Relaxed crystal structures

SrGd2BeO5 (Pna21), relaxed in r2SCAN:
{"group": "Pna2_1", "cell": {"a": 9.426, "b": 6.467, "c": 7.132}, "sites": [["Sr", "4a", 0.1748, 0.0822, 0], ["Gd", "4a", 0.0216, 0.5952, 0.2342], ["Gd", "4a", 0.1741, 0.0699, 0.4531], ["Be", "4a", 0.1012, 0.8074, 0.7319], ["O", "4a", 0.0099, 0.0221, 0.7314], ["O", "4a", 0.0672, 0.6943, 0.5375], ["O", "4a", 0.0717, 0.6829, 0.9247], ["O", "4a", 0.2211, 0.3407, 0.7385], ["O", "4a", 0.2238, 0.3666, 0.2307]]}

SrGd2BeO5 (Pnma), relaxed in r2SCAN:
{"group": "Pnma", "cell": {"a": 9.551, "b": 7.192, "c": 6.433}, "sites": [["Sr", "4c", 0.0199, 0.25, 0.5932], ["Gd", "8d", 0.1764, 0.022, 0.0632], ["Be", "4c", 0.1114, 0.75, 0.7966], ["O", "4c", 0.0174, 0.75, 0.0102], ["O", "8d", 0.0913, 0.5522, 0.6979], ["O", "4c", 0.235, 0.75, 0.3398], ["O", "4c", 0.2154, 0.25, 0.3468]]}
